Relaxed structures from a DFT study of these cases:
- MoO2Cl2 adsorbed on a full inhibitor layer of phenol (bound by phenol + OH* → C6H5O* + H2O; 3.6 per nm²) on amorphous Al2O3 with 7.2 OH per nm²
- the reaction [C6H5O]* + MoO2Cl2 → Cl* + [C6H5O]MoO2Cl at a full inhibitor layer of phenol (bound by phenol + OH* → C6H5O* + H2O; 3.6 per nm²) on amorphous Al2O3 with 7.2 OH per nm²
- the reaction O-H* + MoO2Cl2 → O-MoO2Cl* + HCl at a full inhibitor layer of phenol (bound by phenol + OH* → C6H5O* + H2O; 3.6 per nm²) on amorphous Al2O3 with 7.2 OH per nm²
- MoO2Cl2 adsorbed on a full inhibitor layer of phenol (bound by phenol + OH* → C6H5O* + H2O; 3.6 per nm²), less one molecule per cell, on amorphous Al2O3 with 7.2 OH per nm²
- the reaction O-H* + MoO2Cl2 → O-MoO2Cl* + HCl at a full inhibitor layer of phenol (bound by phenol + OH* → C6H5O* + H2O; 3.6 per nm²), less one molecule per cell, on amorphous Al2O3 with 7.2 OH per nm²
- the reaction [C6H5O]* + MoO2Cl2 → Cl* + [C6H5O]MoO2Cl at a full inhibitor layer of phenol (bound by phenol + OH* → C6H5O* + H2O; 3.6 per nm²), less one molecule per cell, on amorphous Al2O3 with 7.2 OH per nm²

They can include metastable forms and reference structures, such as a clean host or a free molecule. Learned potentials proposed many of the starting structures, and made any amorphous part.

A slab (Al36C24ClH29MoO63), relaxed in r2SCAN+rVV10 with the first 52 atoms held:
154
Lattice="10.3634 0 0 -0.0736 10.699 0 0 0 32.5" pbc="T T F"
H 0.559 4.656 6
H 9.607 0.713 6.199
H 5.632 10.403 6.731
O 0.467 5.129 6.829
O 9.748 10.666 6.761
H 9.216 6.821 7.071
O 5.081 10.394 7.52
H 5.85 3.325 7.611
H 1.074 0.032 7.696
O 8.667 6.339 7.703
O 9.895 2.857 7.856
O 7.309 9.059 7.923
O 7.394 1.112 8.008
O 5.21 2.731 8.013
O 2.407 3.369 8.13
Al 9.449 4.684 8.081
Al 1.776 5.05 8.104
O 2.843 6.349 8.106
Al 8.641 10.293 8.097
O 1.708 0.529 8.281
Al 1.059 2.227 8.485
Al 5.694 1.061 8.626
O 7.882 4.029 8.639
O 9.609 8.793 8.656
Al 8.473 2.212 8.85
Al 5.698 9.097 8.78
Al 8.071 7.672 8.858
O 3.776 9.044 9.201
Al 3.864 3.176 9.336
O 0.419 4.942 9.326
O 9.387 0.712 9.424
Al 3.141 7.388 9.432
O 4.031 1.361 9.509
O 6.329 7.542 9.528
Al 2.936 10.63 9.5
O 5.972 10.427 9.972
Al 6.879 4.149 10.114
O 0.801 2.328 10.245
O 5.134 4.168 10.174
Al 10.305 8.272 10.16
O 1.593 7.613 10.329
O 9.011 7.104 10.36
O 7.605 2.534 10.503
O 2.728 4.054 10.619
Al 0.226 0.58 10.739
O 4.096 6.629 10.674
Al 0.954 4.024 10.781
O 1.936 10.629 10.955
O 7.274 5.504 11.122
Al 5.875 6.843 11.183
O 9.971 9.604 11.252
Al 4.009 4.947 11.604
Al 5.891 10.118 11.639
Al 8.89 5.926 11.699
O 10.082 4.577 11.948
Al 8.01 1.822 12.093
Al 2.006 7.269 12.072
O 9.726 1.297 12.204
O 6.387 8.457 12.206
O 4.397 10.543 12.511
O 6.884 0.552 12.565
O 2.496 5.652 12.598
O 5.242 5.977 12.616
O 0.317 7.447 12.682
Al 2.563 10.433 12.682
O 4.421 3.628 12.865
Al 10.127 9.151 12.899
O 2.76 8.55 13.027
O 7.577 3.142 13.139
O 2.328 1.458 13.341
O 8.651 5.939 13.507
O 0.908 10.258 13.534
Al 0.378 1.246 13.722
Al 5.995 3.379 13.765
Al 9.744 4.373 13.823
Al 3.509 2.549 13.927
Al 7.123 8.555 13.881
Al 5.394 0.234 14.035
O 8.869 8.603 13.961
O 0.194 2.901 14.288
Al 2.287 5.41 14.335
Al 5.168 6.196 14.316
O 5.12 1.916 14.473
Al 9.984 7.065 14.451
O 0.59 5.547 14.574
O 6.525 7.19 14.805
O 6.702 10.051 14.779
O 6.055 4.761 14.898
O 3.522 6.629 14.878
Al 2.88 8.375 14.854
O 9.423 0.87 14.994
O 2.765 3.808 15.001
O 3.904 9.941 14.964
Al 7.677 5.635 15.086
O 1.046 8.085 15.195
O 8.663 4.164 15.345
H 2.087 3.447 15.609
Al 8.094 0.055 15.81
Al 9.393 2.579 15.764
O 8.884 6.761 15.934
H 0.828 8.421 16.073
H 8.546 7.607 16.287
O 3.142 1.318 16.479
H 5.853 3.287 16.597
O 7.917 1.669 16.675
O 3.052 8.63 16.745
O 8.419 9.376 16.812
Mo 3.846 10.56 16.894
O 5.591 0.093 16.979
O 0.283 2.753 16.989
C 6.081 2.916 17.583
C 3.161 7.671 17.743
H 5.3 7.773 17.703
H 0.088 0.158 17.844
C 7.155 2.061 17.772
H 8.889 4.437 18.026
H 1.032 7.425 17.996
C 8.944 9.26 18.056
C 4.434 7.32 18.177
C 0.225 3.144 18.271
C 2.024 7.131 18.321
H 4.392 3.856 18.493
C 9.982 10.083 18.498
H 7.621 7.649 18.554
C 5.26 3.231 18.657
C 9.599 4.023 18.733
H 1.961 2.012 18.811
C 8.426 8.282 18.91
C 7.444 1.555 19.031
Cl 3.359 10.37 19.123
H 8.296 0.903 19.171
C 1.175 2.661 19.179
C 4.567 6.442 19.242
C 2.171 6.234 19.374
H 5.555 6.172 19.597
H 1.29 5.805 19.832
C 3.434 5.903 19.844
C 0.084 9.957 19.803
C 5.532 2.726 19.924
C 6.632 1.896 20.105
C 9.513 4.331 20.083
C 8.919 8.151 20.199
H 0.853 10.632 20.152
H 8.715 4.981 20.426
C 1.086 2.988 20.526
H 3.535 5.213 20.673
C 9.927 8.994 20.656
H 4.882 2.963 20.757
H 8.503 7.397 20.856
C 0.064 3.809 20.993
H 6.861 1.497 21.086
H 1.818 2.585 21.218
H 10.301 8.902 21.668
H -0.014 4.047 22.047

A slab (Al36C24H30O61), relaxed in r2SCAN+rVV10 with the first 52 atoms held:
151
Lattice="10.3634 0 0 -0.0736 10.699 0 0 0 30" pbc="T T F"
H 0.559 4.656 6
H 9.607 0.713 6.199
H 5.632 10.403 6.731
O 0.467 5.129 6.829
O 9.748 10.666 6.761
H 9.216 6.821 7.071
O 5.081 10.394 7.52
H 5.85 3.325 7.611
H 1.074 0.032 7.696
O 8.667 6.339 7.703
O 9.895 2.857 7.856
O 7.309 9.059 7.923
O 7.394 1.112 8.008
O 5.21 2.731 8.013
O 2.407 3.369 8.13
Al 9.449 4.684 8.081
Al 1.776 5.05 8.104
O 2.843 6.349 8.106
Al 8.641 10.293 8.097
O 1.708 0.529 8.281
Al 1.059 2.227 8.485
Al 5.694 1.061 8.626
O 7.882 4.029 8.639
O 9.609 8.793 8.656
Al 8.473 2.212 8.85
Al 5.698 9.097 8.78
Al 8.071 7.672 8.858
O 3.776 9.044 9.201
Al 3.864 3.176 9.336
O 0.419 4.942 9.326
O 9.387 0.712 9.424
Al 3.141 7.388 9.432
O 4.031 1.361 9.509
O 6.329 7.542 9.528
Al 2.936 10.63 9.5
O 5.972 10.427 9.972
Al 6.879 4.149 10.114
O 0.801 2.328 10.245
O 5.134 4.168 10.174
Al 10.305 8.272 10.16
O 1.593 7.613 10.329
O 9.011 7.104 10.36
O 7.605 2.534 10.503
O 2.728 4.054 10.619
Al 0.226 0.58 10.739
O 4.096 6.629 10.674
Al 0.954 4.024 10.781
O 1.936 10.629 10.955
O 7.274 5.504 11.122
Al 5.875 6.843 11.183
O 9.971 9.604 11.252
Al 4.009 4.947 11.604
Al 5.88 10.117 11.639
Al 8.89 5.923 11.71
O 10.07 4.555 11.957
Al 8.005 1.813 12.092
Al 1.998 7.277 12.082
O 9.726 1.309 12.202
O 6.378 8.457 12.196
O 4.382 10.543 12.499
O 6.877 0.542 12.587
O 2.468 5.645 12.561
O 5.239 5.97 12.614
O 0.298 7.449 12.694
Al 2.545 10.401 12.688
O 4.488 3.603 12.797
Al 10.102 9.147 12.902
O 2.75 8.542 13.062
O 7.604 3.114 13.174
O 2.297 1.444 13.291
O 8.642 5.927 13.521
O 0.887 10.244 13.544
Al 0.37 1.233 13.713
Al 3.505 2.551 13.782
Al 6.011 3.355 13.792
Al 9.712 4.355 13.836
Al 7.092 8.53 13.873
Al 5.364 0.234 14.031
O 8.84 8.627 13.979
Al 2.269 5.397 14.301
Al 5.164 6.157 14.32
O 0.219 2.89 14.359
O 5.064 1.914 14.467
Al 9.984 7.057 14.471
O 0.569 5.522 14.564
O 2.6 3.715 14.806
O 3.515 6.564 14.82
O 6.529 7.153 14.773
O 6.624 10.005 14.812
O 9.394 0.861 14.94
H 1.652 3.343 14.876
O 6.049 4.726 14.916
Al 2.884 8.33 14.923
O 3.878 10.009 14.91
Al 7.654 5.628 15.117
O 1.052 8.033 15.232
O 8.653 4.148 15.365
Al 8.026 10.684 15.713
Al 9.275 2.522 15.783
O 8.875 6.757 15.947
H 3.929 10.062 15.882
H 0.943 8.155 16.19
H 8.536 7.582 16.341
O 7.672 1.592 16.465
H 5.094 2.013 16.719
O 3.201 8.462 16.7
H 0.552 10.112 16.849
O 8.357 9.442 16.883
O 10.341 2.447 17.151
H 5.785 8.516 17.173
H 9.756 5.019 17.434
C 3.884 7.542 17.419
C 5.268 7.654 17.583
C 6.987 1.723 17.674
C 5.61 1.907 17.664
C 0.197 9.728 17.8
H 2.147 6.362 17.866
C 9.209 9.408 17.944
C 3.224 6.439 17.967
C 0.256 3.212 18.216
C 5.98 6.645 18.226
C 10.254 4.562 18.281
H 7.057 6.735 18.342
C 3.941 5.44 18.613
C 5.325 5.526 18.733
H 2.112 9.827 18.749
H 8.757 1.482 18.862
C 7.685 1.63 18.872
C 4.921 1.979 18.869
H 3.847 2.128 18.861
C 1.061 9.604 18.884
H 3.405 4.591 19.022
H 5.885 4.738 19.222
C 8.724 9.003 19.188
H 1.191 1.589 19.255
C 0.922 2.638 19.307
H 7.667 8.79 19.295
C 0.171 5.309 19.418
H 10.247 6.354 19.448
C 6.986 1.717 20.07
C 5.606 1.884 20.075
C 0.582 9.189 20.12
C 9.591 8.903 20.267
C 1.197 3.397 20.437
C 0.825 4.736 20.504
H 7.532 1.645 21.003
H 5.068 1.946 21.013
H 1.258 9.088 20.96
H 9.205 8.588 21.23
H 1.707 2.934 21.276
H 1.047 5.326 21.384

A molecule (C6ClH5MoO3), relaxed in r2SCAN+rVV10:
16
C6ClH5MoO3
O 0.847 1.385 -0.087
C 0.091 0.267 -0.294
C -0.013 -0.724 0.677
C -0.792 -1.842 0.414
C -1.451 -1.972 -0.803
C -1.334 -0.974 -1.764
C -0.563 0.152 -1.517
H 0.501 -0.611 1.624
H -0.879 -2.617 1.165
H -2.055 -2.848 -1.001
H -1.846 -1.071 -2.713
H -0.459 0.943 -2.249
Mo 1.666 2.297 1.32
O 1.012 1.79 2.787
O 1.382 3.948 1.147
Cl 3.892 1.878 1.294

A slab (Al36C18Cl2H26MoO63), relaxed in r2SCAN+rVV10 with the first 52 atoms held:
146
Lattice="10.3634 0 0 -0.0736 10.699 0 0 0 30" pbc="T T F"
H 0.559 4.656 6
H 9.607 0.713 6.199
H 5.632 10.403 6.731
O 0.467 5.129 6.829
O 9.748 10.666 6.761
H 9.216 6.821 7.071
O 5.081 10.394 7.52
H 5.85 3.325 7.611
H 1.074 0.032 7.696
O 8.667 6.339 7.703
O 9.895 2.857 7.856
O 7.309 9.059 7.923
O 7.394 1.112 8.008
O 5.21 2.731 8.013
O 2.407 3.369 8.13
Al 9.449 4.684 8.081
Al 1.776 5.05 8.104
O 2.843 6.349 8.106
Al 8.641 10.293 8.097
O 1.708 0.529 8.281
Al 1.059 2.227 8.485
Al 5.694 1.061 8.626
O 7.882 4.029 8.639
O 9.609 8.793 8.656
Al 8.473 2.212 8.85
Al 5.698 9.097 8.78
Al 8.071 7.672 8.858
O 3.776 9.044 9.201
Al 3.864 3.176 9.336
O 0.419 4.942 9.326
O 9.387 0.712 9.424
Al 3.141 7.388 9.432
O 4.031 1.361 9.509
O 6.329 7.542 9.528
Al 2.936 10.63 9.5
O 5.972 10.427 9.972
Al 6.879 4.149 10.114
O 0.801 2.328 10.245
O 5.134 4.168 10.174
Al 10.305 8.272 10.16
O 1.593 7.613 10.329
O 9.011 7.104 10.36
O 7.605 2.534 10.503
O 2.728 4.054 10.619
Al 0.226 0.58 10.739
O 4.096 6.629 10.674
Al 0.954 4.024 10.781
O 1.936 10.629 10.955
O 7.274 5.504 11.122
Al 5.875 6.843 11.183
O 9.971 9.604 11.252
Al 4.009 4.947 11.604
Al 5.89 10.113 11.637
Al 8.885 5.931 11.72
O 10.058 4.551 11.952
Al 8.016 1.815 12.09
Al 2.001 7.278 12.077
O 9.731 1.303 12.206
O 6.376 8.449 12.199
O 4.393 10.547 12.483
O 6.871 0.558 12.586
O 2.482 5.653 12.569
O 5.237 5.972 12.613
O 0.29 7.445 12.667
Al 2.561 10.398 12.691
O 4.5 3.589 12.789
Al 10.104 9.148 12.902
O 2.763 8.532 13.061
O 7.639 3.108 13.199
O 2.301 1.448 13.308
O 8.617 5.934 13.531
O 0.905 10.236 13.527
Al 0.383 1.221 13.718
Al 3.515 2.554 13.793
Al 6.025 3.347 13.791
Al 9.649 4.354 13.833
Al 7.083 8.496 13.881
Al 5.389 0.241 14.012
O 8.828 8.636 13.963
Al 2.259 5.411 14.305
Al 5.159 6.151 14.315
O 0.179 2.883 14.362
Al 9.965 7.033 14.416
O 5.068 1.909 14.488
O 0.554 5.501 14.536
H 1.634 3.353 14.847
O 2.585 3.721 14.801
O 6.496 7.157 14.831
O 6.626 9.985 14.796
O 6.01 4.706 14.914
O 3.513 6.569 14.868
Al 2.858 8.351 14.931
O 3.857 10.014 14.874
O 9.445 0.806 14.959
O 1.026 8.017 15.166
Al 7.618 5.646 15.321
O 8.641 4.159 15.399
Al 9.229 2.499 15.732
Al 8.038 10.643 15.699
H 3.796 10.355 15.786
O 8.947 6.812 15.921
H 0.913 8.145 16.119
O 7.65 1.582 16.313
H 8.649 7.661 16.306
O 2.932 8.46 16.733
O 8.439 9.405 16.875
H 7.057 1.872 17.015
H 10.184 5.1 17.013
O 10.217 2.447 17.191
O 6.923 5.678 17.19
H 2.226 0.181 17.378
C 3.586 9.28 17.556
C 3.102 10.577 17.813
C 0.282 4.698 17.904
H 5.184 7.902 17.923
C 0.342 3.301 18.078
Cl 3.871 4.953 18.076
C 4.792 8.887 18.155
C 8.728 9.423 18.199
O 6.482 3.157 18.299
H 8.975 0.862 18.374
Mo 6.056 4.783 18.377
H 8.674 7.277 18.356
C 3.89 0.747 18.635
H 0.782 6.614 18.711
H 3.5 1.744 18.813
C 0.822 5.541 18.862
C 8.814 8.209 18.889
C 8.927 10.616 18.9
C 5.477 9.749 18.998
C 5.074 0.338 19.235
C 0.954 2.79 19.239
H 0.997 1.714 19.365
H 6.398 9.421 19.465
H 5.625 1.008 19.884
C 1.428 5.029 20.01
C 1.483 3.645 20.189
C 9.078 8.196 20.253
C 9.175 10.588 20.266
Cl 6.514 5.584 20.412
H 9.392 0.827 20.792
H 1.844 5.699 20.754
H 9.154 7.244 20.765
C 9.25 9.383 20.955
H 1.948 3.232 21.078
H 9.449 9.369 22.019

A slab (Al36C18Cl2H26MoO63), relaxed in r2SCAN+rVV10 with the first 52 atoms held:
146
Lattice="10.3634 0 0 -0.0736 10.699 0 0 0 30" pbc="T T F"
H 0.559 4.656 6
H 9.607 0.713 6.199
H 5.632 10.403 6.731
O 0.467 5.129 6.829
O 9.748 10.666 6.761
H 9.216 6.821 7.071
O 5.081 10.394 7.52
H 5.85 3.325 7.611
H 1.074 0.032 7.696
O 8.667 6.339 7.703
O 9.895 2.857 7.856
O 7.309 9.059 7.923
O 7.394 1.112 8.008
O 5.21 2.731 8.013
O 2.407 3.369 8.13
Al 9.449 4.684 8.081
Al 1.776 5.05 8.104
O 2.843 6.349 8.106
Al 8.641 10.293 8.097
O 1.708 0.529 8.281
Al 1.059 2.227 8.485
Al 5.694 1.061 8.626
O 7.882 4.029 8.639
O 9.609 8.793 8.656
Al 8.473 2.212 8.85
Al 5.698 9.097 8.78
Al 8.071 7.672 8.858
O 3.776 9.044 9.201
Al 3.864 3.176 9.336
O 0.419 4.942 9.326
O 9.387 0.712 9.424
Al 3.141 7.388 9.432
O 4.031 1.361 9.509
O 6.329 7.542 9.528
Al 2.936 10.63 9.5
O 5.972 10.427 9.972
Al 6.879 4.149 10.114
O 0.801 2.328 10.245
O 5.134 4.168 10.174
Al 10.305 8.272 10.16
O 1.593 7.613 10.329
O 9.011 7.104 10.36
O 7.605 2.534 10.503
O 2.728 4.054 10.619
Al 0.226 0.58 10.739
O 4.096 6.629 10.674
Al 0.954 4.024 10.781
O 1.936 10.629 10.955
O 7.274 5.504 11.122
Al 5.875 6.843 11.183
O 9.971 9.604 11.252
Al 4.009 4.947 11.604
Al 5.884 10.116 11.639
Al 8.887 5.929 11.717
O 10.054 4.545 11.946
Al 8.021 1.814 12.089
Al 2.005 7.278 12.078
O 9.735 1.3 12.215
O 6.375 8.454 12.202
O 4.392 10.548 12.506
O 6.87 0.559 12.588
O 2.488 5.654 12.574
O 5.236 5.974 12.613
O 0.29 7.439 12.654
Al 2.556 10.399 12.682
O 4.51 3.579 12.784
Al 10.111 9.142 12.9
O 2.763 8.539 13.062
O 7.652 3.111 13.195
O 2.315 1.438 13.323
O 8.613 5.93 13.524
O 0.906 10.236 13.524
Al 0.391 1.221 13.73
Al 3.53 2.548 13.799
Al 6.035 3.351 13.781
Al 9.64 4.344 13.826
Al 7.091 8.499 13.88
Al 5.411 0.236 14.023
O 8.836 8.629 13.958
Al 2.259 5.409 14.312
Al 5.162 6.155 14.315
O 0.189 2.886 14.365
Al 9.962 7.023 14.404
O 5.088 1.907 14.497
O 0.551 5.495 14.515
H 1.65 3.352 14.85
O 2.599 3.719 14.796
O 6.494 7.167 14.834
O 6.666 9.995 14.808
O 6.021 4.711 14.896
O 3.516 6.568 14.873
Al 2.862 8.339 14.932
O 3.942 9.947 14.925
O 9.478 0.812 14.998
O 1.02 8.009 15.144
Al 7.612 5.638 15.321
O 8.641 4.154 15.401
Al 8.075 10.637 15.719
Al 9.269 2.516 15.764
O 8.941 6.801 15.912
H 4.01 10.164 15.871
H 0.913 8.143 16.098
H 8.64 7.649 16.293
O 7.689 1.573 16.363
O 2.845 8.452 16.737
H 6.947 1.853 16.905
H 0.086 5.136 16.909
O 8.461 9.388 16.893
H 5.479 8.659 16.99
O 10.221 2.51 17.227
O 6.928 5.648 17.189
C 0.716 4.708 17.678
C 3.488 9.113 17.696
C 4.894 9.192 17.734
C 0.659 3.324 17.913
C 8.994 9.388 18.144
Cl 5.24 3.043 18.175
H 1.602 6.581 18.231
H 9.147 7.238 18.221
H 9.109 0.83 18.377
C 1.561 5.515 18.432
Mo 6.522 4.817 18.642
H 1.665 9.683 18.676
C 2.747 9.759 18.7
C 5.525 9.925 18.734
C 9.297 8.166 18.758
H 6.608 9.963 18.765
C 9.225 10.573 18.848
C 1.456 2.783 18.932
H 1.413 1.714 19.103
C 2.344 4.974 19.447
O 5.672 5.869 19.619
C 2.279 3.603 19.691
Cl 8.394 4.169 19.655
C 3.391 10.475 19.693
C 4.782 10.576 19.713
H 2.985 5.613 20.044
C 9.808 8.138 20.05
C 9.726 10.529 20.144
H 2.874 0.26 20.464
H 5.356 0.43 20.499
H 2.882 3.165 20.48
H 10.047 7.18 20.498
H 9.967 0.762 20.672
C 10.019 9.316 20.756
H 0.05 9.289 21.764

A slab (Al36C18Cl2H26MoO63), relaxed in r2SCAN+rVV10 with the first 52 atoms held:
146
Lattice="10.3634 0 0 -0.0736 10.699 0 0 0 30" pbc="T T F"
H 0.559 4.656 6
H 9.607 0.713 6.199
H 5.632 10.403 6.731
O 0.467 5.129 6.829
O 9.748 10.666 6.761
H 9.216 6.821 7.071
O 5.081 10.394 7.52
H 5.85 3.325 7.611
H 1.074 0.032 7.696
O 8.667 6.339 7.703
O 9.895 2.857 7.856
O 7.309 9.059 7.923
O 7.394 1.112 8.008
O 5.21 2.731 8.013
O 2.407 3.369 8.13
Al 9.449 4.684 8.081
Al 1.776 5.05 8.104
O 2.843 6.349 8.106
Al 8.641 10.293 8.097
O 1.708 0.529 8.281
Al 1.059 2.227 8.485
Al 5.694 1.061 8.626
O 7.882 4.029 8.639
O 9.609 8.793 8.656
Al 8.473 2.212 8.85
Al 5.698 9.097 8.78
Al 8.071 7.672 8.858
O 3.776 9.044 9.201
Al 3.864 3.176 9.336
O 0.419 4.942 9.326
O 9.387 0.712 9.424
Al 3.141 7.388 9.432
O 4.031 1.361 9.509
O 6.329 7.542 9.528
Al 2.936 10.63 9.5
O 5.972 10.427 9.972
Al 6.879 4.149 10.114
O 0.801 2.328 10.245
O 5.134 4.168 10.174
Al 10.305 8.272 10.16
O 1.593 7.613 10.329
O 9.011 7.104 10.36
O 7.605 2.534 10.503
O 2.728 4.054 10.619
Al 0.226 0.58 10.739
O 4.096 6.629 10.674
Al 0.954 4.024 10.781
O 1.936 10.629 10.955
O 7.274 5.504 11.122
Al 5.875 6.843 11.183
O 9.971 9.604 11.252
Al 4.009 4.947 11.604
Al 5.885 10.115 11.64
Al 8.885 5.933 11.721
O 10.058 4.554 11.95
Al 8.016 1.816 12.09
Al 2.003 7.281 12.079
O 9.73 1.3 12.209
O 6.374 8.451 12.205
O 4.39 10.545 12.505
O 6.868 0.561 12.585
O 2.481 5.653 12.565
O 5.242 5.968 12.611
O 0.292 7.444 12.666
Al 2.555 10.397 12.681
O 4.5 3.586 12.792
Al 10.105 9.145 12.901
O 2.767 8.537 13.063
O 7.637 3.111 13.196
O 2.31 1.439 13.316
O 8.619 5.937 13.533
O 0.906 10.234 13.519
Al 0.391 1.22 13.718
Al 3.52 2.549 13.801
Al 6.025 3.349 13.79
Al 9.651 4.359 13.83
Al 7.09 8.499 13.885
Al 5.395 0.237 14.024
O 8.834 8.635 13.966
O 0.184 2.888 14.342
Al 2.258 5.407 14.3
Al 5.166 6.153 14.31
Al 9.969 7.033 14.422
O 5.077 1.908 14.497
O 0.557 5.501 14.541
H 1.637 3.352 14.848
O 2.588 3.718 14.801
O 6.497 7.161 14.84
O 6.65 9.998 14.797
O 6.007 4.706 14.919
O 3.519 6.563 14.853
Al 2.872 8.338 14.934
O 3.916 9.962 14.93
O 9.477 0.806 14.979
O 1.032 8.02 15.16
Al 7.624 5.642 15.338
O 8.647 4.157 15.397
Al 9.264 2.51 15.737
Al 8.059 10.655 15.704
O 8.951 6.81 15.931
H 3.974 10.187 15.875
H 0.949 8.092 16.122
H 8.648 7.652 16.324
O 7.71 1.588 16.355
O 2.91 8.383 16.741
H 7.002 1.924 16.918
O 8.385 9.397 16.881
H 5.499 8.9 17.02
O 10.329 2.494 17.137
O 6.942 5.635 17.197
H 9.896 5.116 17.306
C 3.465 9.094 17.721
C 4.85 9.342 17.772
O 5.936 3.099 17.867
Cl 3.762 5.423 17.879
C 0.478 3.32 18.034
C 0.177 4.695 18.067
H 9.597 0.723 18.193
Mo 5.837 4.748 18.185
C 8.771 9.403 18.181
H 8.135 7.374 18.478
H 1.588 9.409 18.716
C 2.653 9.613 18.742
C 5.386 10.122 18.793
H 6.456 10.299 18.825
C 9.342 10.529 18.779
H 1.612 1.742 18.945
C 8.578 8.247 18.943
C 1.36 2.795 19
C 0.721 5.499 19.056
H 0.485 6.558 19.068
C 3.205 10.372 19.761
C 4.571 10.646 19.788
C 1.884 3.609 19.988
C 1.569 4.968 20.029
C 9.694 10.495 20.124
Cl 6.323 5.114 20.337
C 8.944 8.225 20.282
H 2.632 0.055 20.543
H 5.071 0.543 20.586
H 10.202 0.683 20.573
H 2.556 3.186 20.727
H 1.982 5.607 20.801
H 8.791 7.318 20.856
C 9.501 9.348 20.884
H 9.778 9.328 21.931

A slab (Al36C18H26O61), relaxed in r2SCAN+rVV10 with the first 52 atoms held:
141
Lattice="10.3634 0 0 -0.0736 10.699 0 0 0 30" pbc="T T F"
H 0.559 4.656 6
H 9.607 0.713 6.199
H 5.632 10.403 6.731
O 0.467 5.129 6.829
O 9.748 10.666 6.761
H 9.216 6.821 7.071
O 5.081 10.394 7.52
H 5.85 3.325 7.611
H 1.074 0.032 7.696
O 8.667 6.339 7.703
O 9.895 2.857 7.856
O 7.309 9.059 7.923
O 7.394 1.112 8.008
O 5.21 2.731 8.013
O 2.407 3.369 8.13
Al 9.449 4.684 8.081
Al 1.776 5.05 8.104
O 2.843 6.349 8.106
Al 8.641 10.293 8.097
O 1.708 0.529 8.281
Al 1.059 2.227 8.485
Al 5.694 1.061 8.626
O 7.882 4.029 8.639
O 9.609 8.793 8.656
Al 8.473 2.212 8.85
Al 5.698 9.097 8.78
Al 8.071 7.672 8.858
O 3.776 9.044 9.201
Al 3.864 3.176 9.336
O 0.419 4.942 9.326
O 9.387 0.712 9.424
Al 3.141 7.388 9.432
O 4.031 1.361 9.509
O 6.329 7.542 9.528
Al 2.936 10.63 9.5
O 5.972 10.427 9.972
Al 6.879 4.149 10.114
O 0.801 2.328 10.245
O 5.134 4.168 10.174
Al 10.305 8.272 10.16
O 1.593 7.613 10.329
O 9.011 7.104 10.36
O 7.605 2.534 10.503
O 2.728 4.054 10.619
Al 0.226 0.58 10.739
O 4.096 6.629 10.674
Al 0.954 4.024 10.781
O 1.936 10.629 10.955
O 7.274 5.504 11.122
Al 5.875 6.843 11.183
O 9.971 9.604 11.252
Al 4.009 4.947 11.604
Al 5.873 10.117 11.639
Al 8.892 5.923 11.699
O 10.071 4.553 11.956
Al 8 1.809 12.092
Al 2 7.287 12.085
O 9.723 1.31 12.205
O 6.367 8.454 12.193
O 4.383 10.547 12.506
O 6.873 0.536 12.594
O 2.484 5.664 12.572
O 5.239 5.967 12.613
O 0.295 7.452 12.682
Al 2.545 10.405 12.691
O 4.501 3.587 12.787
Al 10.1 9.149 12.903
O 2.748 8.547 13.077
O 7.588 3.103 13.175
O 2.294 1.443 13.299
O 8.634 5.941 13.498
O 0.886 10.246 13.535
Al 0.366 1.23 13.724
Al 3.51 2.545 13.78
Al 6.003 3.349 13.804
Al 9.721 4.364 13.831
Al 7.081 8.526 13.868
Al 5.382 0.238 14.034
O 8.827 8.622 13.961
Al 2.265 5.425 14.314
Al 5.142 6.167 14.313
O 0.195 2.885 14.378
O 5.059 1.91 14.5
O 0.561 5.538 14.546
Al 9.965 7.065 14.456
O 2.607 3.739 14.744
O 6.506 7.156 14.776
O 6.628 9.988 14.82
H 1.682 3.363 14.889
O 6.027 4.734 14.924
O 3.511 6.591 14.861
O 3.876 10.003 14.919
O 9.405 0.835 14.953
Al 2.838 8.357 14.95
Al 7.643 5.637 15.07
O 1.001 8.059 15.213
O 8.628 4.168 15.325
Al 9.204 2.526 15.738
Al 8.033 10.652 15.727
O 8.843 6.754 15.927
H 3.859 10.257 15.856
H 0.875 8.251 16.159
O 7.625 1.602 16.337
H 8.525 7.593 16.315
O 2.929 8.471 16.742
O 8.508 9.41 16.863
H 6.962 1.881 16.969
O 10.085 2.604 17.239
H 4.904 6.785 17.178
H 1.87 1.173 17.429
C 0.946 3.101 17.441
C 2.051 2.24 17.516
H 0.292 5.136 17.514
C 1.153 4.48 17.584
C 3.975 8.681 17.553
C 3.327 2.753 17.72
H 10.092 7.489 17.729
C 4.993 7.728 17.706
H 4.171 2.072 17.774
C 3.528 4.123 17.849
C 2.433 4.983 17.779
H 2.58 6.056 17.87
C 9.377 9.516 17.91
H 4.525 4.518 18.003
H 3.238 10.576 18.231
C 10.192 8.432 18.254
C 4.063 9.874 18.283
H 8.897 0.828 18.428
C 6.079 7.984 18.53
H 6.865 7.242 18.633
C 9.46 10.686 18.665
C 5.155 10.118 19.113
C 6.173 9.181 19.234
C 0.749 8.548 19.291
H 1.386 7.703 19.528
C 0.097 0.095 19.693
H 5.264 0.338 19.688
H 7.027 9.374 19.871
C 0.862 9.731 20.009
H 0.167 1.028 20.24
H 1.592 9.822 20.803
